Relaxed structures from a DFT study of these cases:
- Ga on In's site with added H near the interface of amorphous HfO2 on amorphous In2O3
- Ga on In's site near the interface of amorphous HfO2 on amorphous In2O3

They can include metastable forms and reference structures, such as a clean host or a free molecule. Learned potentials proposed many of the starting structures, and made any amorphous part.

A periodic cell (GaHf40In51O158), relaxed in r2SCAN:
250
Lattice="11 0 0 0 11 0 0 0 26.2338" pbc="T T T"
O 10.897 9.509 0.043
O 9.527 7.146 0.238
Hf 7.726 8.182 0.218
Hf 5.583 5.505 0.328
O 5.87 9.497 0.251
O 0.027 4.597 0.434
O 3.907 6.493 0.548
In 9.866 0.274 0.6
O 1.105 0.839 0.587
In 1.823 5.74 0.608
O 7.762 0.888 0.733
O 2.751 3.712 1.008
O 2.84 9.678 1.151
In 5.762 0.367 1.393
In 0.803 2.946 1.464
In 4.388 8.316 1.473
O 3.807 1.291 1.602
O 6.528 7.235 1.68
O 8.693 9.327 1.693
O 9.945 2.001 1.874
In 10.729 8.348 1.946
In 7.972 2.884 2.059
O 5.6 4.629 2.104
O 1.511 7.27 2.118
In 2.164 0.164 2.48
O 6.131 2.041 2.636
In 4.206 3.084 2.717
O 1.07 4.774 2.94
O 8.308 4.736 3.056
O 0.234 10.195 3.119
O 5.65 10.138 3.196
O 1.421 1.967 3.319
O 4.29 7.483 3.428
In 7.5 9.126 3.35
In 6.546 5.923 3.457
In 10.207 5.319 3.699
In 2.383 6.434 3.82
O 10.008 7.422 3.753
In 10.323 1.376 3.885
O 8.286 1.958 4.072
O 3.53 4.504 4.215
O 2.734 10.552 4.497
In 6.378 0.935 4.552
O 4.385 1.986 4.64
O 7.176 7.545 4.567
O 10.445 3.378 4.692
In 1.578 3.618 4.739
In 4.282 9.036 4.879
O 7.917 10.403 4.927
In 0.869 9.61 5.108
O 2.292 8.039 5.294
O 6.496 4.967 5.396
In 8.398 3.528 5.537
O 10.735 0.456 5.692
O 1.289 5.569 5.65
In 8.999 7.466 5.674
In 4.862 3.696 5.814
O 9.339 5.444 5.85
In 3.249 0.864 6.124
O 6.738 2.363 6.203
O 5.146 10.673 6.152
O 1.855 2.566 6.513
O 10.371 8.872 6.453
In 9.011 10.542 6.647
O 4.707 7.893 6.653
In 2.706 6.687 6.982
In 6.103 6.309 7.075
O 4.288 5.175 7.251
O 7.639 7.809 7.265
O 4.267 2.313 7.432
O 9.622 2.99 7.379
In 10.781 4.933 7.356
In 0.347 1.504 7.536
O 1.924 10.866 7.514
In 6.032 1.306 7.827
In 5.749 9.281 7.949
O 7.429 10.723 8.056
O 1.717 5.044 8.229
O 10.364 6.704 8.422
O 10.158 10.997 8.4
In 2.958 3.469 8.527
O 1.895 7.791 8.516
O 7.346 5.148 8.575
In 0.248 9.011 8.573
O 4.701 10.91 8.962
In 8.423 7.059 9.091
O 5.901 7.655 9.249
In 8.63 3.359 9.291
O 1.512 2.044 9.372
In 2.607 0.145 9.546
O 6.64 2.348 9.553
O 10.442 4.3 9.653
O 9.493 8.837 9.775
In 1.188 6.169 9.885
In 8.645 10.773 9.987
In 6 4.563 10.098
O 4.067 3.992 10.192
O 1.27 9.841 10.442
O 9.307 1.764 10.644
O 6.738 9.921 10.732
In 5.584 0.703 10.795
In 0.288 2.898 10.996
O 2.925 6.982 11.053
Ga 6.138 7.986 11.055
O 7.901 7.211 11.159
O 3.59 0.861 11.299
O 7.729 4.237 11.292
O 1.558 4.58 11.506
O 0.248 7.058 11.505
O 5.619 6.056 11.612
In 3.596 5.223 11.915
In 9.595 8.255 11.888
In 1.874 8.505 11.928
O 8.996 10.285 12.109
In 8.218 2.559 12.414
O 6.674 1.139 12.467
O 0.945 1.615 12.715
O 10.142 3.649 12.795
In 7.553 5.783 12.762
O 5.883 8.578 12.848
In 3.064 2.026 12.912
In 0.113 5.48 12.976
O 4.423 3.537 13.075
In 10.499 0.014 13.317
O 0.17 9.04 13.328
In 7.159 10.243 13.269
O 9.34 6.759 13.45
O 3.17 8.925 13.526
O 9.228 1.57 14.019
O 3.81 5.866 14.03
O 7.184 3.59 14.173
O 1.438 4.052 14.242
Hf 4.66 7.744 14.34
O 6.344 6.152 14.437
O 3.688 0.906 14.543
Hf 0.095 2.664 14.586
O 8.671 9.302 14.701
Hf 5.265 4.245 14.797
O 0.665 6.478 14.778
In 2.277 10.339 14.789
O 6.881 0.38 15.147
O 0.547 0.56 15.117
Hf 10.366 8.047 15.183
Hf 2.326 5.539 15.511
Hf 7.913 2.241 15.605
O 9.649 3.66 15.641
O 5.984 8.456 15.594
O 1.139 8.885 15.76
O 3.508 3.85 15.899
O 3.345 7.242 16.119
Hf 4.874 0.626 16.243
O 5.856 2.635 16.229
O 9.056 6.535 16.197
Hf 7.029 6.924 16.394
O 3.671 9.947 16.38
Hf 8.077 10.12 16.517
O 9.159 0.86 16.596
O 0.88 2.504 16.584
O 5.675 5.368 16.651
O 9.918 9.18 16.95
Hf 9.331 4.792 17.267
Hf 2.379 8.587 17.317
Hf 0.095 0.848 17.422
O 1.762 5.116 17.393
O 8.004 3.266 17.465
O 6.277 10.855 17.507
O 7.466 8.45 17.626
O 3.619 1.273 17.663
Hf 2.55 3.159 17.662
Hf 6.221 4.047 18
O 1.317 10.359 18.049
O 0.743 7.49 18.106
O 7.591 5.685 18.227
O 4.372 3.558 18.541
O 10.582 4.525 18.754
O 8.534 10.316 18.834
O 1.46 1.719 18.949
Hf 10.188 8.693 18.948
O 10.044 1.622 19.031
Hf 6.568 9.717 19.119
O 3.164 9.057 19.209
Hf 1.222 5.878 19.344
Hf 2.89 0.177 19.379
O 5.804 7.908 19.448
O 2.103 3.931 19.641
O 3.169 6.275 19.616
O 9.039 7.338 19.834
O 4.941 10.768 19.895
Hf 0.206 3.002 20.123
O 6.134 4.52 20.077
Hf 7.142 6.469 20.203
Hf 8.934 0.623 20.43
O 10.533 10.046 20.385
Hf 4.078 3.74 20.519
Hf 4.019 7.707 20.543
O 7.197 1.846 20.583
O 0.467 7.573 20.593
O 3.664 1.762 20.759
O 7.176 10.294 21.056
O 0.275 5.011 21.162
O 1.977 10.794 21.23
O 9.568 2.552 21.331
O 8.435 5.206 21.264
Hf 5.603 0.834 21.503
O 5.489 6.671 21.532
Hf 7.452 3.542 21.814
Hf 9.886 6.62 21.836
Hf 0.88 9.18 21.81
O 1.084 2.55 21.983
O 3.187 4.766 21.992
O 7.818 7.644 21.984
O 5.366 2.911 22.13
O 2.779 8.105 22.078
O 9.275 0.208 22.395
O 10.02 8.597 22.669
O 4.273 10.995 22.741
Hf 2.474 1.129 22.831
Hf 8.038 9.621 22.899
Hf 1.303 4.52 23.011
O 6.479 4.814 23.207
O 0.648 6.538 23.189
Hf 10.227 1.859 23.273
Hf 6.517 6.831 23.383
O 8.19 2.798 23.493
O 6.797 0.344 23.55
Hf 4.448 4.435 23.613
O 6.167 8.862 23.635
O 0.798 0.642 23.763
O 3.014 2.858 23.832
O 9.206 6.333 23.879
O 1.179 9.085 23.872
O 10.737 3.737 23.997
O 4.586 6.465 23.991
Hf 2.65 7.346 24.04
O 2.496 5.269 24.502
Hf 5.05 10.347 24.537
Hf 10.484 7.919 24.698
O 8.597 9.068 24.818
O 3.134 0.455 24.875
O 3.559 8.943 24.93
O 9.389 1.195 25.022
Hf 7.452 1.816 25.109
In 9.424 4.84 25.381
O 6.901 6.591 25.437
O 4.995 3.915 25.505
O 5.499 1.167 25.596
O 1.294 7.396 25.624
Hf 1.832 10.094 25.626
In 3.562 2.266 25.89
O 7.865 3.64 26.2

A periodic cell (GaHf40In51O158, charge +1, net moment 1 μB), relaxed in r2SCAN:
250
Lattice="11 0 0 0 11 0 0 0 26.2338" pbc="T T T"
O 10.897 9.521 0.028
Hf 5.402 5.557 0.204
Hf 7.716 8.223 0.232
O 5.847 9.532 0.238
O 9.514 7.219 0.297
O 10.947 4.597 0.406
In 9.824 0.253 0.62
O 1.085 0.868 0.552
O 3.78 6.578 0.595
O 7.729 0.901 0.732
In 1.711 5.762 0.736
O 2.704 3.736 0.981
O 2.804 9.72 1.139
In 5.731 0.404 1.375
In 0.756 2.922 1.361
In 4.363 8.385 1.505
O 3.78 1.328 1.582
O 8.652 9.418 1.7
O 6.497 7.447 1.794
O 9.909 2.009 1.859
In 10.65 8.418 1.948
In 7.939 2.889 1.99
O 5.533 4.724 2.004
O 1.42 7.356 2.18
In 2.135 0.198 2.463
O 6.096 2.102 2.617
In 4.191 3.142 2.658
O 0.992 4.837 2.868
O 8.246 4.744 2.986
O 0.179 10.273 3.099
O 5.592 10.206 3.199
O 1.359 2.009 3.264
In 7.4 9.095 3.333
In 6.511 5.951 3.39
O 4.204 7.566 3.474
In 10.12 5.407 3.594
O 9.873 7.518 3.749
In 2.34 6.518 3.836
In 10.291 1.444 3.878
O 8.252 1.99 4.054
O 3.482 4.541 4.154
In 6.333 0.955 4.525
O 2.651 10.595 4.511
O 4.334 1.998 4.615
In 1.556 3.652 4.624
O 7.04 7.543 4.624
O 10.411 3.471 4.746
In 4.2 9.081 4.939
O 7.841 10.395 4.925
In 0.767 9.652 5.067
O 6.391 4.945 5.319
O 2.212 8.107 5.366
In 8.281 3.584 5.46
O 1.252 5.632 5.547
O 9.162 5.531 5.643
O 10.68 0.532 5.696
In 8.892 7.57 5.712
In 4.758 3.701 5.785
In 3.183 0.907 6.128
O 6.693 2.369 6.188
O 5.05 10.686 6.2
O 1.825 2.613 6.422
O 10.306 8.95 6.476
In 8.945 10.631 6.64
O 4.596 7.927 6.771
In 10.722 4.983 6.949
In 6.042 6.337 6.922
In 2.609 6.752 7.029
O 4.177 5.221 7.188
O 7.455 7.925 7.264
O 9.612 3.169 7.441
In 0.306 1.655 7.512
O 4.203 2.364 7.453
O 1.856 10.933 7.594
In 6.004 1.387 7.863
In 5.686 9.376 7.967
O 1.52 5.054 8.123
O 7.394 10.795 8.082
O 9.979 6.469 8.253
O 10.111 0.173 8.374
In 2.93 3.639 8.507
O 7.206 5.282 8.544
In 0.366 9.347 8.546
O 1.636 7.727 8.574
O 4.686 0.051 9.06
In 8.201 7.257 9.131
O 1.469 2.205 9.342
In 8.704 3.584 9.358
O 6.011 8.048 9.527
In 2.634 0.396 9.6
O 6.606 2.479 9.562
In 0.589 6.129 9.646
O 9.585 8.911 9.682
In 8.711 10.895 10
O 4.027 4.19 10.149
O 10.428 4.43 10.091
In 6.006 4.556 10.091
O 1.357 9.998 10.412
O 9.343 1.879 10.634
In 5.472 1.1 10.86
O 6.776 10.431 10.861
In 0.36 2.875 11.118
O 8.071 7.259 11.192
O 3.549 7.388 11.233
Ga 5.402 7.788 11.231
O 7.757 4.256 11.303
O 3.508 1.235 11.361
O 0.519 7.121 11.447
O 1.684 4.624 11.62
O 5.711 5.968 11.647
In 9.765 8.28 11.806
In 2.002 8.625 11.826
In 3.635 5.347 11.959
O 9.048 10.269 12.067
In 8.325 2.608 12.448
O 6.773 1.126 12.459
In 7.679 5.908 12.694
O 0.904 1.567 12.793
O 10.214 3.688 12.92
In 0.228 5.503 12.942
O 5.787 8.581 12.892
In 2.951 2.297 13.111
O 4.502 3.654 13.077
In 7.182 10.136 13.196
O 0.284 9.029 13.284
O 9.538 6.805 13.435
O 3.162 9.1 13.494
In 10.39 10.89 13.503
O 9.265 1.553 14.046
O 3.942 6.069 14.087
O 7.188 3.324 14.171
O 1.627 3.879 14.252
O 6.701 5.894 14.503
O 3.658 0.997 14.589
Hf 0.112 2.635 14.62
Hf 4.502 8.055 14.625
O 8.851 9.347 14.624
Hf 5.434 4.216 14.79
O 0.794 6.373 14.784
In 2.246 10.421 14.782
O 6.904 0.275 15.095
O 0.519 0.537 15.206
Hf 10.46 7.957 15.152
Hf 2.472 5.471 15.518
O 6.262 8.4 15.507
Hf 7.955 2.125 15.659
O 9.652 3.581 15.686
O 1.211 8.837 15.728
O 3.622 3.807 15.908
O 3.875 9.717 16.062
Hf 4.932 0.595 16.185
O 9.165 6.459 16.222
O 5.912 2.547 16.267
O 3.408 7.172 16.275
Hf 7.127 6.798 16.381
Hf 8.079 9.977 16.472
O 9.168 0.724 16.61
O 0.902 2.479 16.622
O 5.716 5.311 16.672
O 9.942 9.065 16.928
Hf 9.366 4.713 17.308
Hf 0.126 0.799 17.426
O 1.841 5.052 17.388
Hf 2.361 8.537 17.351
O 8.036 3.179 17.518
O 6.294 10.747 17.464
O 3.627 1.11 17.601
Hf 2.603 3.096 17.647
O 7.509 8.342 17.662
Hf 6.255 3.971 18.015
O 1.426 10.341 17.962
O 0.793 7.447 18.114
O 7.64 5.604 18.247
O 4.43 3.379 18.555
O 10.645 4.467 18.763
O 8.555 10.236 18.828
Hf 10.15 8.605 18.934
O 10.073 1.569 19.026
O 1.507 1.654 18.959
Hf 6.59 9.652 19.104
O 3.21 9.01 19.208
Hf 2.935 0.124 19.396
Hf 1.274 5.81 19.351
O 5.825 7.853 19.504
O 2.151 3.868 19.628
O 3.213 6.222 19.634
O 9.056 7.245 19.856
O 4.981 10.737 19.88
Hf 0.246 2.933 20.125
O 6.133 4.482 20.083
Hf 7.145 6.411 20.227
O 10.567 9.967 20.339
Hf 8.956 0.565 20.411
Hf 4.105 3.662 20.518
O 7.224 1.79 20.572
O 0.484 7.492 20.6
Hf 4.043 7.644 20.591
O 3.67 1.691 20.791
O 7.199 10.236 21.042
O 0.319 4.944 21.159
O 1.989 10.71 21.234
O 9.598 2.485 21.324
O 8.453 5.141 21.28
Hf 5.64 0.768 21.512
O 5.492 6.613 21.613
Hf 7.478 3.477 21.811
Hf 9.9 6.556 21.838
Hf 0.885 9.104 21.808
O 1.103 2.47 21.98
O 3.211 4.712 21.97
O 7.825 7.589 21.98
O 5.395 2.854 22.126
O 2.777 8.006 22.12
O 9.307 0.135 22.37
O 10.02 8.536 22.665
O 4.284 10.914 22.718
Hf 2.505 1.068 22.812
Hf 8.045 9.564 22.881
Hf 1.323 4.46 23.005
O 6.514 4.75 23.233
O 0.577 6.449 23.23
Hf 10.251 1.774 23.264
Hf 6.605 6.76 23.442
O 6.797 0.297 23.504
O 8.233 2.747 23.481
Hf 4.464 4.395 23.582
O 6.187 8.795 23.658
O 0.831 0.561 23.776
O 3.016 2.821 23.804
O 9.1 6.304 23.9
O 1.17 9.004 23.885
O 10.762 3.652 23.987
Hf 2.654 7.296 24.105
O 4.67 6.383 24.167
O 2.529 5.233 24.449
Hf 5.054 10.3 24.532
Hf 10.464 7.88 24.721
O 8.595 9.053 24.813
O 3.155 0.435 24.851
O 3.545 8.921 24.945
O 9.384 1.111 25.004
Hf 7.451 1.76 25.077
In 9.392 4.729 25.284
O 4.954 3.876 25.494
O 6.9 6.583 25.541
O 5.494 1.149 25.555
O 1.255 7.32 25.638
Hf 1.806 10.114 25.581
In 3.532 2.257 25.864
O 7.871 3.559 26.136

A periodic cell (GaHf40In51O158, charge +1, net moment 1 μB), relaxed in r2SCAN:
250
Lattice="11 0 0 0 11 0 0 0 26.2338" pbc="T T T"
O 10.873 9.505 0.012
Hf 7.715 8.134 0.236
Hf 5.588 5.481 0.335
O 9.523 7.169 0.288
O 5.815 9.463 0.281
O 10.969 4.582 0.413
O 3.887 6.434 0.532
In 9.824 0.242 0.645
O 1.059 0.859 0.558
In 1.794 5.696 0.589
O 7.728 0.874 0.749
O 2.718 3.686 0.993
O 2.766 9.714 1.1
In 5.735 0.343 1.41
In 0.757 2.914 1.385
In 4.256 8.298 1.367
O 3.795 1.29 1.606
O 6.523 7.158 1.641
O 8.656 9.36 1.684
O 9.897 2.005 1.893
In 10.731 8.353 1.894
In 7.924 2.885 2.045
O 5.609 4.602 2.112
O 1.532 7.293 2.062
In 2.124 0.183 2.443
O 6.118 2.019 2.657
In 4.213 3.083 2.702
O 1.023 4.808 2.879
O 8.268 4.735 3.041
O 0.2 10.225 3.055
O 1.373 1.993 3.273
O 5.655 10.208 3.278
O 4.263 7.543 3.363
In 7.508 9.21 3.369
In 6.518 5.954 3.452
In 10.157 5.384 3.593
In 2.383 6.483 3.767
O 10.043 7.508 3.752
In 10.305 1.481 3.916
O 8.267 2.025 4.115
O 3.535 4.537 4.166
O 7.167 7.593 4.523
O 2.696 10.609 4.496
In 6.367 0.977 4.604
In 1.607 3.648 4.624
O 4.387 2.022 4.671
O 10.46 3.476 4.79
In 4.248 9.083 4.822
In 0.802 9.631 5.012
O 7.896 10.44 5.01
O 2.253 8.096 5.261
O 6.428 5.019 5.42
In 8.303 3.622 5.515
O 1.324 5.634 5.541
O 9.22 5.548 5.644
O 10.734 0.522 5.69
In 8.966 7.579 5.673
In 4.813 3.727 5.837
In 3.251 0.9 6.141
O 5.114 10.69 6.194
O 6.729 2.386 6.268
O 1.911 2.612 6.404
O 10.381 8.957 6.471
O 4.635 7.924 6.608
In 9.009 10.617 6.704
In 10.79 5.005 6.932
In 2.66 6.765 6.957
In 6.038 6.377 7.119
O 4.196 5.22 7.24
O 7.556 8 7.205
O 9.687 3.204 7.45
In 0.366 1.712 7.469
O 4.248 2.351 7.524
O 1.931 10.95 7.599
In 5.742 9.388 7.833
In 6.08 1.478 8.023
O 1.561 5.048 8.122
O 10.079 6.51 8.233
O 7.465 10.823 8.262
O 10.22 0.215 8.351
In 3.003 3.681 8.549
O 1.73 7.734 8.529
In 0.459 9.344 8.5
O 7.292 5.319 8.596
O 4.763 0.013 9.086
In 8.297 7.272 9.065
O 5.86 7.768 9.148
O 1.495 2.259 9.338
In 8.746 3.657 9.348
O 6.834 2.619 9.549
In 2.638 0.455 9.577
In 0.683 6.151 9.639
O 9.648 8.966 9.621
In 8.888 0 9.978
O 10.435 4.516 10.143
O 4.076 4.281 10.183
In 6.068 4.562 10.172
O 1.381 10.024 10.384
O 9.428 1.935 10.655
Ga 5.318 7.856 10.916
In 5.358 0.517 11.058
In 0.374 2.921 11.12
O 8.036 7.372 11.11
O 3.501 7.424 11.16
O 3.479 1.212 11.375
O 7.775 4.394 11.411
O 0.533 7.159 11.428
O 5.864 9.536 11.474
O 1.702 4.667 11.633
O 5.691 6.138 11.627
In 9.777 8.304 11.732
In 2.012 8.676 11.831
In 3.647 5.424 11.984
O 8.97 10.257 11.969
O 6.926 1.003 12.188
In 8.249 2.651 12.418
In 7.581 6.118 12.711
O 0.899 1.575 12.777
O 10.214 3.693 12.925
In 0.168 5.527 12.892
In 2.949 2.333 13.109
O 4.472 3.722 13.101
O 0.278 9.101 13.234
In 7.177 10.143 13.221
O 9.511 6.89 13.398
In 10.348 10.932 13.427
O 3.215 9.094 13.5
O 6.075 8.368 13.557
O 9.216 1.562 14
O 7.088 3.254 14.158
O 3.926 6.095 14.156
O 1.623 3.855 14.26
O 3.651 0.994 14.573
Hf 0.089 2.632 14.599
O 6.784 5.836 14.599
O 8.826 9.378 14.608
O 0.768 6.382 14.725
Hf 5.413 4.23 14.825
Hf 4.398 8.062 14.807
In 2.214 10.43 14.759
O 6.862 0.285 15.096
Hf 10.444 7.979 15.12
O 0.477 0.53 15.17
Hf 2.413 5.45 15.522
Hf 7.92 2.14 15.639
O 9.621 3.58 15.655
O 1.214 8.809 15.675
O 6.183 8.349 15.782
O 3.595 3.816 15.937
O 3.81 9.726 16.09
Hf 4.898 0.602 16.195
O 5.884 2.538 16.308
O 9.22 6.474 16.251
O 3.32 7.14 16.376
Hf 7.162 6.744 16.458
Hf 8.074 10.013 16.47
O 9.131 0.754 16.589
O 0.864 2.462 16.62
O 5.692 5.302 16.723
O 9.996 9.216 16.868
Hf 9.383 4.683 17.299
Hf 0.086 0.781 17.41
O 1.733 5.032 17.373
Hf 2.24 8.524 17.391
O 6.24 10.674 17.446
O 8.026 3.177 17.504
O 3.619 1.13 17.616
Hf 2.56 3.102 17.666
O 7.753 8.324 17.724
O 1.449 10.383 17.906
Hf 6.235 3.94 18.035
O 0.661 7.454 18.115
O 7.652 5.576 18.252
O 4.392 3.39 18.573
O 10.603 4.431 18.795
Hf 9.939 8.588 18.835
O 8.489 10.319 18.801
O 10.059 1.55 19.037
O 1.485 1.658 18.961
Hf 6.563 9.646 19.112
O 3.159 9.032 19.193
Hf 2.909 0.133 19.389
Hf 1.204 5.805 19.369
O 5.818 7.821 19.381
O 2.124 3.875 19.644
O 3.137 6.255 19.577
O 9.026 7.189 19.897
O 4.961 10.709 19.896
Hf 0.226 2.911 20.145
O 6.119 4.45 20.096
Hf 7.125 6.382 20.23
O 10.496 9.89 20.257
Hf 8.936 0.563 20.424
Hf 4.084 3.641 20.541
Hf 4.013 7.656 20.517
O 7.202 1.775 20.589
O 0.474 7.413 20.622
O 3.653 1.674 20.797
O 7.188 10.213 21.047
O 0.281 4.894 21.186
O 1.921 10.728 21.218
O 9.578 2.455 21.348
O 8.427 5.108 21.285
Hf 5.625 0.748 21.535
O 5.465 6.639 21.516
Hf 0.84 9.075 21.737
Hf 7.446 3.463 21.837
Hf 9.892 6.509 21.842
O 1.088 2.446 21.998
O 3.193 4.705 21.985
O 7.793 7.562 22.001
O 2.767 8.045 22.046
O 5.371 2.823 22.152
O 9.321 0.097 22.376
O 10.003 8.501 22.64
O 4.256 10.897 22.728
Hf 2.481 1.05 22.822
Hf 8.041 9.536 22.887
Hf 1.319 4.43 23.023
O 6.455 4.769 23.195
O 0.651 6.446 23.194
Hf 10.233 1.758 23.289
Hf 6.476 6.791 23.39
O 6.782 0.306 23.511
O 8.215 2.764 23.521
Hf 4.436 4.389 23.626
O 6.152 8.821 23.638
O 0.823 0.573 23.833
O 2.995 2.81 23.817
O 1.146 9.019 23.825
O 9.219 6.258 23.904
O 10.761 3.627 24.009
O 4.555 6.426 23.978
Hf 2.613 7.295 24.016
O 2.495 5.214 24.509
Hf 5.028 10.293 24.542
Hf 10.463 7.856 24.693
O 8.574 8.995 24.802
O 3.152 0.431 24.863
O 3.514 8.904 24.929
O 9.361 1.101 25.024
Hf 7.434 1.753 25.106
In 9.397 4.711 25.311
O 6.895 6.554 25.419
O 4.988 3.875 25.516
Hf 1.766 10.112 25.537
O 5.492 1.112 25.592
O 1.262 7.343 25.607
In 3.552 2.241 25.882
O 7.832 3.587 26.186

A periodic cell (GaHf40In51O158, charge +2), relaxed in r2SCAN:
250
Lattice="11 0 0 0 11 0 0 0 26.2338" pbc="T T T"
O 10.883 9.515 0.026
Hf 7.715 8.157 0.241
Hf 5.582 5.501 0.326
O 9.524 7.178 0.29
O 5.835 9.482 0.286
O 10.972 4.585 0.426
O 3.881 6.455 0.528
In 9.83 0.251 0.647
O 1.071 0.861 0.569
In 1.791 5.703 0.61
O 7.738 0.89 0.755
O 2.725 3.697 0.998
O 2.783 9.713 1.126
In 5.745 0.357 1.415
In 0.769 2.917 1.391
In 4.286 8.306 1.379
O 3.803 1.298 1.611
O 6.517 7.188 1.659
O 8.66 9.363 1.702
O 9.912 2.009 1.899
In 10.722 8.355 1.907
In 7.937 2.878 2.045
O 5.602 4.613 2.099
O 1.516 7.293 2.08
In 2.139 0.186 2.461
O 6.125 2.029 2.672
In 4.218 3.086 2.709
O 1.03 4.802 2.893
O 8.267 4.714 3.068
O 0.202 10.23 3.064
O 1.386 1.99 3.284
O 5.646 10.199 3.28
O 4.26 7.522 3.366
In 7.489 9.179 3.369
In 6.511 5.94 3.451
In 10.16 5.374 3.605
In 2.381 6.469 3.771
O 10.036 7.5 3.766
In 10.32 1.464 3.914
O 8.278 1.985 4.122
O 3.541 4.518 4.183
O 7.153 7.57 4.539
O 2.695 10.585 4.504
In 6.37 0.96 4.603
In 1.611 3.638 4.639
O 4.383 1.988 4.679
O 10.464 3.461 4.798
In 4.237 9.059 4.819
In 0.794 9.6 5.007
O 7.865 10.397 5.03
O 2.245 8.076 5.268
O 6.425 4.978 5.412
In 8.3 3.597 5.501
O 1.321 5.617 5.553
O 10.743 0.503 5.691
O 9.212 5.529 5.659
In 8.956 7.561 5.678
In 4.82 3.679 5.848
In 3.239 0.871 6.141
O 5.108 10.669 6.223
O 6.728 2.355 6.282
O 1.918 2.604 6.43
O 10.369 8.939 6.475
O 4.634 7.876 6.582
In 9.013 10.613 6.69
In 10.781 4.981 6.942
In 2.655 6.734 6.96
In 6.035 6.326 7.093
O 7.54 7.942 7.226
O 4.195 5.169 7.253
O 9.68 3.167 7.445
In 0.363 1.682 7.469
O 4.244 2.276 7.548
O 1.933 10.92 7.608
In 5.759 9.337 7.787
In 6.067 1.395 8.018
O 1.552 5.019 8.128
O 10.097 6.503 8.238
O 10.216 0.185 8.348
O 7.465 10.765 8.264
In 2.973 3.624 8.514
O 1.734 7.709 8.538
In 0.436 9.296 8.495
O 7.267 5.268 8.605
In 8.31 7.209 9.066
O 5.795 7.728 9.107
O 4.784 10.911 9.179
O 1.476 2.217 9.343
In 8.718 3.598 9.327
In 2.626 0.41 9.581
O 6.822 2.529 9.552
O 9.623 8.937 9.634
In 0.699 6.109 9.66
In 8.894 10.966 9.969
In 6.021 4.452 10.138
O 10.384 4.494 10.12
O 4.031 4.169 10.184
O 1.337 10.003 10.39
O 9.419 1.892 10.672
Ga 5.11 7.635 10.768
In 5.314 0.483 11.125
In 0.354 2.92 11.096
O 3.332 7.264 11.104
O 7.962 7.379 11.096
O 3.442 1.166 11.4
O 7.736 4.306 11.378
O 0.46 7.131 11.428
O 1.63 4.656 11.597
O 5.631 6.051 11.583
O 5.402 9.314 11.615
In 9.722 8.279 11.747
In 1.943 8.63 11.815
In 3.59 5.311 11.981
O 8.995 10.254 11.99
O 6.926 0.893 12.183
In 8.258 2.597 12.425
In 7.59 6.022 12.621
O 0.895 1.582 12.755
O 10.188 3.676 12.931
In 0.13 5.521 12.908
O 5.807 8.917 12.993
In 2.941 2.296 13.134
O 4.476 3.667 13.088
O 0.234 9.063 13.246
In 10.489 10.977 13.326
O 9.462 6.867 13.389
In 7.377 10.258 13.436
O 3.116 9.118 13.453
O 9.228 1.502 14.009
O 3.87 6.11 14.07
O 7.106 3.178 14.151
O 1.623 3.85 14.229
O 6.733 5.785 14.464
O 3.701 0.987 14.578
Hf 0.079 2.646 14.613
O 0.747 6.371 14.743
Hf 4.345 8.068 14.693
O 8.861 9.381 14.7
Hf 5.434 4.181 14.801
In 2.237 10.452 14.786
Hf 10.444 7.985 15.148
O 6.927 0.323 15.194
O 0.515 0.564 15.163
O 6.191 8.295 15.307
Hf 2.424 5.452 15.498
Hf 7.96 2.16 15.69
O 9.621 3.596 15.673
O 1.201 8.854 15.707
O 3.603 3.817 15.906
O 3.844 9.724 16.081
Hf 4.928 0.622 16.233
O 9.156 6.482 16.193
O 5.904 2.568 16.311
Hf 7.112 6.807 16.316
O 3.343 7.169 16.291
O 9.211 0.788 16.645
O 0.897 2.51 16.612
O 5.706 5.329 16.648
Hf 8.145 10.044 16.577
O 9.944 9.046 16.963
Hf 9.355 4.748 17.309
Hf 0.142 0.85 17.45
O 1.806 5.06 17.376
Hf 2.32 8.559 17.375
O 8.031 3.214 17.534
O 6.29 10.802 17.508
O 3.608 1.126 17.614
O 7.391 8.387 17.557
Hf 2.591 3.128 17.668
Hf 6.243 4.006 18.02
O 1.391 10.35 17.985
O 0.783 7.447 18.106
O 7.631 5.641 18.223
O 4.416 3.414 18.563
O 10.625 4.482 18.765
O 8.552 10.226 18.825
O 1.506 1.686 18.964
Hf 10.189 8.625 18.976
O 10.076 1.578 19.054
Hf 6.568 9.668 19.125
O 3.208 9.046 19.189
Hf 2.93 0.149 19.427
Hf 1.259 5.82 19.356
O 5.821 7.87 19.473
O 2.144 3.896 19.64
O 3.19 6.257 19.607
O 9.027 7.295 19.837
O 4.972 10.739 19.917
Hf 0.234 2.957 20.149
O 6.14 4.489 20.081
Hf 7.146 6.424 20.216
Hf 8.953 0.578 20.441
O 10.56 10.004 20.371
Hf 4.112 3.681 20.538
O 7.225 1.806 20.598
O 0.465 7.522 20.577
Hf 4.036 7.671 20.561
O 3.672 1.711 20.797
O 7.211 10.251 21.049
O 0.304 4.957 21.162
O 1.981 10.743 21.244
O 9.593 2.496 21.35
O 8.458 5.157 21.263
Hf 5.647 0.787 21.544
O 5.484 6.628 21.542
Hf 7.477 3.502 21.831
Hf 9.9 6.566 21.849
Hf 0.886 9.126 21.815
O 1.105 2.492 21.991
O 3.208 4.726 21.985
O 7.82 7.592 21.994
O 5.394 2.868 22.141
O 2.777 8.067 22.081
O 9.299 0.154 22.401
O 10.019 8.547 22.665
O 4.276 10.943 22.744
Hf 2.502 1.095 22.835
Hf 8.047 9.573 22.902
Hf 1.33 4.475 23.013
O 6.492 4.789 23.207
O 0.663 6.496 23.169
Hf 10.245 1.798 23.295
Hf 6.509 6.808 23.395
O 6.793 0.328 23.523
O 8.225 2.786 23.518
Hf 4.46 4.415 23.619
O 6.162 8.842 23.634
O 0.83 0.594 23.805
O 3.023 2.837 23.824
O 9.227 6.289 23.898
O 1.168 9.042 23.875
O 10.77 3.675 24
O 4.585 6.443 24.004
Hf 2.637 7.314 24.056
O 2.505 5.238 24.5
Hf 5.042 10.318 24.548
Hf 10.47 7.886 24.713
O 8.578 9.025 24.818
O 3.156 0.454 24.875
O 9.382 1.143 25.037
O 3.535 8.925 24.956
Hf 7.449 1.782 25.11
In 9.405 4.745 25.323
O 6.91 6.571 25.432
O 5.002 3.893 25.51
O 5.505 1.133 25.6
O 1.259 7.333 25.617
Hf 1.789 10.137 25.577
In 3.574 2.264 25.888
O 7.846 3.606 26.192
